Relaxed structures from a DFT study of a free-standing 0.71 nm thick (100) film of CoSi2 (Fm-3m); 5 atomic layers, both faces Si-terminated, with 7.1 Cl atoms/nm² adsorbed in an ordered layer on the top face

They can include metastable forms, forms that only their symmetry keeps from distorting, and reference structures, such as a clean host or a free molecule. Many lattices were held, and may come from another functional.

A film (1 Cl, 2 Co and 6 Si atoms), relaxed in PBEsol:
9
Lattice="3.757 0 0 0 3.757 0 0 0 20.3" pbc="T T F"
Si 0.007 2.118 7.341
Si 1.877 0.238 7.377
Co 1.888 2.121 8.669
Si 1.896 0.248 9.99
Si 0.012 2.11 9.992
Co 0.02 0.235 11.352
Si 0.025 2.076 12.529
Si 1.901 3.674 12.723
Cl 1.903 0.389 14.763

A film (1 Cl, 2 Co and 6 Si atoms), relaxed in r2SCAN:
9
Lattice="3.757 0 0 0 3.757 0 0 0 20.3" pbc="T T F"
Si 1.968 3.661 7.442
Si 0.08 1.783 7.485
Co 1.962 1.783 8.772
Si 0.089 1.783 10.093
Si 1.953 3.661 10.085
Co 0.079 3.661 11.448
Si 1.922 3.661 12.598
Si 3.472 1.783 12.831
Cl 0.195 1.783 14.864
